Relaxed structures from a DFT study of In on Si's site at the perfect screw dislocation in Si (Fd-3m)

They can include metastable forms and reference structures, such as a clean host or a free molecule. Learned potentials proposed many of the starting structures, and made any amorphous part.

The defect in the dipole's cell (InSi575, charge -1), relaxed in r2SCAN:
576
Lattice="20.3435 -18.8596 1.9249 19.8426 18.8596 -1.9245 0 0 15.3992" pbc="T T T"
Si 28.889 9.818 -0.951
Si 13.284 8.965 -0.69
Si 26.655 9.073 -0.729
Si 13.279 6.609 -0.625
Si 15.505 9.77 -0.551
Si 24.411 13.01 -0.571
Si 17.763 5.875 -0.459
Si 24.437 5.927 -0.527
Si 19.973 9.039 -0.491
Si 22.194 9.845 -0.532
Si 15.504 12.126 -0.52
Si 22.187 12.204 -0.482
Si 19.981 6.683 -0.448
Si 17.721 12.934 -0.444
Si 17.79 3.521 -0.319
Si 17.699 15.289 -0.315
Si 19.911 16.106 -0.291
Si 13.57 -0.454 0.049
Si 15.734 0.363 -0.029
Si 39.06 0.387 0.007
Si 19.85 18.458 -0.047
Si 5.595 0.442 0.081
Si 28.805 0.536 0.282
Si 24.648 -3.502 0.395
Si 13.504 -2.812 0.359
Si 5.489 2.787 0.357
Si 34.665 3.521 0.38
Si 26.869 -2.692 0.532
Si 11.318 -3.703 0.644
In 32.294 2.637 0.611
Si 7.72 3.509 0.607
Si 11.306 -6.022 0.72
Si 7.711 5.883 0.703
Si 29.144 -6.673 0.838
Si 30.015 6.662 0.857
Si 30.019 9.022 0.923
Si 9.053 -6.684 1.047
Si 9.926 6.652 1.05
Si 9.926 9.015 0.97
Si 31.36 -5.903 1.184
Si 27.754 3.679 1.249
Si 27.762 6 1.178
Si 12.162 9.759 1.192
Si 25.546 9.849 1.244
Si 31.354 -3.529 1.272
Si 12.204 2.677 1.35
Si 14.41 5.844 1.346
Si 25.544 12.214 1.303
Si 6.762 -2.663 1.379
Si 16.632 6.643 1.44
Si 23.323 6.707 1.409
Si 16.626 8.999 1.39
Si 23.318 9.065 1.376
Si 18.846 9.806 1.434
Si 14.385 12.899 1.398
Si 4.543 -3.486 1.501
Si 33.594 -2.82 1.539
Si 25.566 2.796 1.528
Si 14.425 3.486 1.492
Si 21.104 5.903 1.484
Si 18.838 12.161 1.476
Si 21.056 12.968 1.466
Si 10.285 -0.55 1.602
Si 18.914 2.734 1.639
Si 21.123 3.546 1.618
Si 21.027 15.322 1.605
Si 33.462 -0.478 1.779
Si 25.505 0.437 1.839
Si 23.34 -0.379 1.917
Si 2.197 0.417 1.906
Si 12.404 0.353 1.883
Si 18.989 0.384 1.904
Si 35.685 0.366 1.896
Si 16.782 -0.433 1.954
Si 6.675 -0.338 2.027
Si 19.162 -16.12 2.179
Si 21.372 -15.307 2.201
Si 21.283 -3.535 2.208
Si 16.831 -2.786 2.185
Si 21.348 -12.951 2.333
Si 19.095 -6.69 2.338
Si 21.311 -5.887 2.348
Si 14.619 -3.591 2.29
Si 23.492 -2.72 2.254
Si 35.698 2.714 2.268
Si 4.364 3.576 2.283
Si 16.899 -12.19 2.375
Si 23.566 -12.147 2.408
Si 16.892 -9.841 2.425
Si 23.567 -9.789 2.44
Si 19.108 -9.042 2.382
Si 14.63 -5.946 2.42
Si 14.693 -13.003 2.466
Si 25.792 -6.626 2.512
Si 10.154 -2.773 2.511
Si 12.412 -9.095 2.624
Si 25.786 -8.982 2.577
Si 12.416 -6.746 2.631
Si 28.041 -3.49 2.578
Si 28.028 -5.859 2.7
Si 8.814 2.867 2.654
Si 31.043 3.55 2.703
Si 31.125 5.888 2.749
Si 28.804 0.577 2.811
Si 8.71 0.562 2.93
Si 28.892 9.829 2.904
Si 7.933 -5.864 3.038
Si 11.059 5.848 3.043
Si 32.509 -6.751 3.107
Si 28.843 2.883 3.144
Si 26.662 9.073 3.149
Si 7.945 -3.496 3.155
Si 30.25 -2.762 3.215
Si 11.061 3.482 3.182
Si 13.284 6.633 3.23
Si 26.661 6.715 3.163
Si 13.278 8.995 3.166
Si 24.438 5.931 3.332
Si 15.507 9.773 3.302
Si 22.192 9.837 3.315
Si 15.5 12.127 3.333
Si 24.409 12.999 3.267
Si 17.758 5.866 3.387
Si 19.977 6.676 3.398
Si 19.971 9.032 3.356
Si 22.187 12.195 3.364
Si 17.716 12.941 3.408
Si 34.719 -3.61 3.451
Si 36.925 -2.784 3.55
Si 3.394 -2.718 3.483
Si 15.564 2.696 3.474
Si 17.779 3.51 3.526
Si 24.455 3.576 3.456
Si 17.693 15.298 3.538
Si 22.244 2.768 3.563
Si 19.905 16.107 3.564
Si 26.773 -0.334 3.714
Si 3.241 -0.377 3.821
Si 36.866 -0.427 3.769
Si 15.606 0.354 3.829
Si 22.293 0.417 3.83
Si 32.494 0.375 3.833
Si 39.079 0.385 3.832
Si 19.829 18.458 3.827
Si 13.381 -0.461 3.93
Si 20.103 -0.402 3.858
Si 5.406 0.437 3.899
Si 22.5 -16.093 4.1
Si 17.952 -3.569 4.126
Si 20.163 -2.754 4.104
Si 30.381 -0.539 4.131
Si 18.064 -15.35 4.16
Si 24.639 -3.484 4.241
Si 13.49 -2.805 4.208
Si 5.475 2.796 4.209
Si 34.51 3.487 4.239
Si 18.011 -12.989 4.277
Si 24.689 -12.93 4.335
Si 20.229 -12.179 4.269
Si 20.224 -9.821 4.309
Si 15.755 -6.726 4.333
Si 22.441 -6.656 4.298
Si 17.973 -5.923 4.257
Si 13.534 -12.248 4.437
Si 15.756 -9.082 4.365
Si 22.446 -9.015 4.351
Si 24.662 -5.847 4.393
Si 26.858 -2.662 4.358
Si 32.277 2.696 4.431
Si 26.911 -12.149 4.506
Si 13.537 -9.894 4.503
Si 26.912 -9.793 4.518
Si 11.258 -3.528 4.458
Si 7.66 3.685 4.493
Si 11.265 -5.902 4.555
Si 7.671 6.005 4.568
Si 29.148 -6.682 4.69
Si 30.006 6.693 4.72
Si 29.141 -9.041 4.764
Si 9.93 9.026 4.821
Si 30.01 9.044 4.787
Si 9.049 -6.668 4.903
Si 9.923 6.668 4.894
Si 31.4 -6.017 5.015
Si 31.412 -3.696 5.083
Si 27.795 5.896 5.051
Si 12.159 9.777 5.066
Si 25.531 9.873 5.093
Si 6.772 -2.695 5.199
Si 12.214 2.647 5.226
Si 27.769 3.52 5.168
Si 14.41 5.829 5.193
Si 16.63 8.991 5.237
Si 23.312 9.067 5.227
Si 25.53 12.227 5.157
Si 14.382 12.914 5.249
Si 4.551 -3.503 5.338
Si 14.433 3.467 5.345
Si 21.096 5.906 5.334
Si 16.633 6.634 5.29
Si 23.314 6.709 5.261
Si 18.849 9.804 5.28
Si 18.843 12.162 5.32
Si 21.064 12.971 5.312
Si 33.599 -2.809 5.369
Si 25.552 2.789 5.401
Si 21.041 15.327 5.449
Si 8.692 0.532 5.451
Si 18.906 2.736 5.484
Si 21.117 3.551 5.464
Si 6.572 -0.371 5.731
Si 33.657 -0.445 5.668
Si 18.969 0.384 5.73
Si 25.688 0.444 5.661
Si 16.779 -0.434 5.758
Si 23.464 -0.373 5.761
Si 2.195 0.415 5.805
Si 35.825 0.364 5.758
Si 12.301 0.322 5.876
Si 19.195 -16.124 6.038
Si 16.825 -2.784 6.026
Si 21.398 -15.314 6.056
Si 14.614 -3.594 6.135
Si 21.29 -3.53 6.062
Si 23.505 -2.715 6.113
Si 35.671 2.706 6.096
Si 4.367 3.575 6.143
Si 21.358 -12.957 6.182
Si 16.882 -12.214 6.225
Si 19.099 -9.051 6.233
Si 19.093 -6.695 6.191
Si 21.313 -5.886 6.2
Si 14.659 -13.016 6.326
Si 23.575 -12.153 6.258
Si 16.877 -9.856 6.276
Si 23.568 -9.796 6.289
Si 14.631 -5.947 6.261
Si 12.406 -9.087 6.448
Si 25.794 -9.013 6.421
Si 12.408 -6.731 6.434
Si 25.788 -6.651 6.356
Si 28.01 -3.497 6.402
Si 8.825 2.754 6.359
Si 28.012 -5.864 6.543
Si 10.164 -2.883 6.505
Si 31.128 3.481 6.464
Si 31.13 5.855 6.567
Si 30.36 -0.571 6.653
Si 10.267 -0.578 6.78
Si 28.883 9.833 6.76
Si 7.917 -5.861 6.896
Si 30.259 -2.88 6.926
Si 11.043 5.845 6.885
Si 32.503 -6.728 7.001
Si 7.915 -3.496 7.033
Si 11.031 3.477 7.003
Si 26.648 6.732 6.973
Si 13.285 8.963 7.007
Si 26.652 9.08 6.977
Si 28.911 2.763 7.091
Si 13.28 6.608 7.072
Si 15.506 9.765 7.143
Si 24.411 13.01 7.128
Si 17.763 5.874 7.241
Si 24.434 5.93 7.177
Si 19.973 9.04 7.208
Si 22.194 9.846 7.167
Si 15.507 12.121 7.171
Si 22.188 12.204 7.217
Si 34.706 -3.59 7.296
Si 3.415 -2.72 7.324
Si 15.579 2.705 7.332
Si 24.434 3.574 7.315
Si 19.98 6.683 7.252
Si 17.722 12.933 7.253
Si 36.917 -2.782 7.409
Si 22.227 2.767 7.411
Si 17.788 3.52 7.379
Si 17.701 15.289 7.382
Si 19.913 16.104 7.406
Si 32.398 0.327 7.551
Si 22.287 0.413 7.636
Si 19.852 18.456 7.65
Si 13.57 -0.453 7.749
Si 3.373 -0.377 7.677
Si 20.081 -0.404 7.685
Si 26.665 -0.369 7.709
Si 36.867 -0.431 7.676
Si 15.735 0.364 7.671
Si 39.058 0.386 7.706
Si 5.597 0.443 7.778
Si 20.153 -2.754 7.949
Si 22.502 -16.091 7.968
Si 18.042 -15.34 7.981
Si 17.942 -3.566 7.972
Si 28.785 0.535 7.99
Si 18.013 -12.986 8.123
Si 20.231 -12.18 8.113
Si 22.438 -6.663 8.148
Si 17.965 -5.922 8.106
Si 24.645 -3.504 8.094
Si 13.504 -2.811 8.059
Si 5.496 2.787 8.057
Si 34.527 3.468 8.087
Si 24.692 -12.929 8.195
Si 20.223 -9.824 8.156
Si 15.75 -9.084 8.216
Si 22.444 -9.02 8.198
Si 15.745 -6.726 8.184
Si 24.66 -5.863 8.24
Si 26.865 -2.695 8.235
Si 32.307 2.65 8.227
Si 13.522 -12.232 8.291
Si 11.319 -3.7 8.345
Si 7.725 3.509 8.306
Si 26.906 -12.129 8.404
Si 13.521 -9.867 8.351
Si 26.91 -9.778 8.396
Si 11.306 -6.019 8.421
Si 7.713 5.883 8.402
Si 29.145 -6.671 8.536
Si 29.145 -9.034 8.616
Si 30.015 6.672 8.56
Si 30.018 9.033 8.628
Si 9.927 6.651 8.748
Si 9.926 9.014 8.668
Si 9.05 -6.672 8.753
Si 31.36 -5.903 8.88
Si 27.762 6.004 8.882
Si 12.162 9.756 8.888
Si 25.542 9.854 8.947
Si 31.353 -3.53 8.971
Si 12.204 2.678 9.049
Si 27.752 3.683 8.963
Si 14.409 5.845 9.046
Si 25.542 12.219 9.005
Si 6.762 -2.66 9.077
Si 16.632 6.644 9.139
Si 23.32 6.711 9.111
Si 16.626 9 9.089
Si 23.315 9.068 9.077
Si 18.846 9.807 9.132
Si 14.386 12.895 9.082
Si 4.544 -3.486 9.201
Si 33.584 -2.804 9.225
Si 25.563 2.796 9.237
Si 14.424 3.487 9.192
Si 21.101 5.904 9.185
Si 18.837 12.162 9.174
Si 21.055 12.969 9.165
Si 10.286 -0.548 9.302
Si 18.907 2.734 9.339
Si 21.113 3.547 9.318
Si 21.027 15.323 9.304
Si 33.467 -0.457 9.503
Si 25.5 0.435 9.545
Si 23.336 -0.381 9.619
Si 2.199 0.416 9.603
Si 12.405 0.355 9.582
Si 18.987 0.384 9.605
Si 35.695 0.358 9.607
Si 16.781 -0.433 9.654
Si 6.675 -0.336 9.726
Si 19.156 -16.121 9.878
Si 21.369 -15.307 9.9
Si 21.278 -3.541 9.907
Si 16.831 -2.785 9.885
Si 21.348 -12.951 10.032
Si 19.087 -6.702 10.037
Si 21.305 -5.895 10.048
Si 14.619 -3.59 9.99
Si 23.488 -2.724 9.954
Si 35.653 2.703 9.968
Si 4.368 3.575 9.979
Si 16.88 -12.223 10.073
Si 23.566 -12.148 10.107
Si 16.873 -9.864 10.124
Si 23.565 -9.791 10.139
Si 19.095 -9.059 10.081
Si 14.631 -5.945 10.12
Si 14.655 -13.027 10.166
Si 25.79 -6.63 10.212
Si 10.154 -2.77 10.212
Si 12.412 -9.091 10.326
Si 25.785 -8.985 10.276
Si 12.415 -6.742 10.332
Si 28.037 -3.498 10.278
Si 31.16 3.475 10.256
Si 28.026 -5.865 10.4
Si 8.816 2.868 10.354
Si 31.148 5.846 10.41
Si 28.804 0.559 10.511
Si 8.71 0.563 10.63
Si 28.886 9.845 10.599
Si 7.929 -5.852 10.739
Si 11.059 5.849 10.743
Si 32.509 -6.755 10.802
Si 28.909 2.866 10.802
Si 26.66 9.075 10.849
Si 7.943 -3.487 10.856
Si 30.246 -2.779 10.915
Si 11.063 3.483 10.883
Si 13.284 6.635 10.93
Si 26.662 6.717 10.868
Si 13.278 8.996 10.866
Si 24.437 5.934 11.032
Si 15.505 9.778 10.998
Si 22.19 9.84 11.016
Si 15.498 12.133 11.028
Si 24.406 13.001 10.968
Si 34.721 -3.616 11.128
Si 17.755 5.868 11.088
Si 19.975 6.677 11.099
Si 19.969 9.034 11.056
Si 22.185 12.197 11.065
Si 17.716 12.941 11.107
Si 36.926 -2.787 11.246
Si 3.394 -2.717 11.183
Si 15.562 2.698 11.175
Si 17.776 3.512 11.227
Si 24.44 3.579 11.153
Si 17.692 15.297 11.238
Si 22.234 2.767 11.26
Si 19.904 16.108 11.263
Si 26.77 -0.34 11.417
Si 3.241 -0.377 11.52
Si 36.876 -0.431 11.479
Si 15.606 0.356 11.529
Si 22.291 0.417 11.532
Si 39.084 0.383 11.528
Si 19.83 18.458 11.528
Si 13.381 -0.459 11.63
Si 20.102 -0.403 11.558
Si 32.494 0.348 11.555
Si 5.406 0.438 11.598
Si 22.504 -16.093 11.793
Si 18.031 -15.348 11.839
Si 17.952 -3.571 11.825
Si 20.162 -2.755 11.804
Si 30.375 -0.565 11.833
Si 24.635 -3.489 11.94
Si 13.49 -2.803 11.908
Si 5.475 2.796 11.908
Si 18.005 -12.991 11.978
Si 24.689 -12.931 12.033
Si 20.226 -12.182 11.967
Si 20.219 -9.824 12.008
Si 22.442 -9.019 12.049
Si 15.754 -6.729 12.032
Si 22.437 -6.66 11.997
Si 17.972 -5.925 11.956
Si 34.515 3.48 11.959
Si 13.537 -12.246 12.14
Si 15.755 -9.086 12.066
Si 24.659 -5.853 12.093
Si 26.854 -2.671 12.058
Si 32.285 2.678 12.088
Si 26.912 -12.151 12.205
Si 13.536 -9.892 12.204
Si 26.911 -9.797 12.217
Si 11.258 -3.525 12.158
Si 7.659 3.685 12.193
Si 11.265 -5.9 12.256
Si 7.67 6.004 12.268
Si 29.146 -6.69 12.39
Si 30.014 6.68 12.393
Si 29.14 -9.047 12.463
Si 9.93 9.025 12.521
Si 30.009 9.035 12.458
Si 9.045 -6.656 12.6
Si 9.923 6.667 12.594
Si 31.4 -6.03 12.711
Si 27.807 5.881 12.742
Si 31.412 -3.714 12.781
Si 27.793 3.503 12.84
Si 12.159 9.777 12.768
Si 25.53 9.874 12.793
Si 6.77 -2.692 12.901
Si 12.214 2.648 12.928
Si 14.409 5.831 12.894
Si 16.627 8.997 12.938
Si 23.311 9.068 12.927
Si 25.529 12.227 12.857
Si 4.549 -3.501 13.039
Si 33.61 -2.846 13.049
Si 14.432 3.469 13.046
Si 21.095 5.907 13.033
Si 16.631 6.639 12.99
Si 23.313 6.71 12.96
Si 18.848 9.805 12.982
Si 18.841 12.163 13.021
Si 14.384 12.91 12.951
Si 21.062 12.972 13.014
Si 25.559 2.791 13.077
Si 21.038 15.329 13.15
Si 8.691 0.532 13.151
Si 18.905 2.736 13.184
Si 21.114 3.552 13.163
Si 33.679 -0.507 13.354
Si 6.571 -0.369 13.432
Si 18.968 0.384 13.43
Si 25.69 0.447 13.362
Si 16.779 -0.435 13.457
Si 23.467 -0.373 13.46
Si 2.195 0.415 13.504
Si 35.828 0.361 13.46
Si 12.301 0.323 13.576
Si 19.187 -16.125 13.713
Si 21.392 -15.315 13.739
Si 16.825 -2.785 13.725
Si 14.615 -3.594 13.834
Si 21.29 -3.531 13.762
Si 23.506 -2.715 13.812
Si 35.715 2.71 13.796
Si 4.361 3.574 13.839
Si 21.355 -12.959 13.879
Si 16.881 -12.216 13.928
Si 19.098 -9.052 13.933
Si 19.093 -6.695 13.891
Si 21.313 -5.887 13.9
Si 14.659 -13.02 14.03
Si 23.572 -12.157 13.956
Si 16.877 -9.858 13.977
Si 23.563 -9.803 13.988
Si 14.631 -5.948 13.96
Si 31.058 3.522 14.026
Si 12.405 -9.089 14.147
Si 25.788 -9.024 14.12
Si 12.408 -6.733 14.132
Si 25.779 -6.665 14.055
Si 27.993 -3.529 14.099
Si 8.823 2.755 14.06
Si 27.999 -5.887 14.243
Si 10.163 -2.883 14.205
Si 31.123 5.856 14.243
Si 30.342 -0.639 14.345
Si 10.267 -0.577 14.48
Si 7.916 -5.859 14.597
Si 30.235 -2.928 14.618
Si 11.042 5.845 14.585
Si 32.503 -6.728 14.703
Si 7.915 -3.495 14.734
Si 11.03 3.478 14.704
Si 26.654 6.723 14.665
Si 28.913 2.76 14.764
Si 34.707 -3.597 14.999
Si 3.413 -2.719 15.025
Si 15.58 2.705 15.033
Si 24.442 3.572 15.001
Si 36.917 -2.784 15.109
Si 22.233 2.768 15.105
Si 32.394 0.185 15.182
Si 22.289 0.414 15.334
Si 3.37 -0.375 15.379
Si 20.083 -0.403 15.383
Si 26.68 -0.363 15.406
Si 36.869 -0.433 15.376
Si 20.155 -2.753 15.649
Si 22.493 -16.091 15.66
Si 18.07 -15.339 15.664
Si 17.943 -3.565 15.671
Si 18.018 -12.983 15.824
Si 20.234 -12.178 15.812
Si 22.439 -6.661 15.848
Si 17.966 -5.92 15.805
Si 24.69 -12.93 15.894
Si 20.226 -9.822 15.856
Si 15.751 -9.082 15.917
Si 22.446 -9.018 15.897
Si 15.746 -6.726 15.883
Si 24.661 -5.861 15.939
Si 13.523 -12.239 15.996
Si 26.905 -12.13 16.104
Si 13.523 -9.873 16.05
Si 26.908 -9.78 16.096
Si 29.144 -9.036 16.317
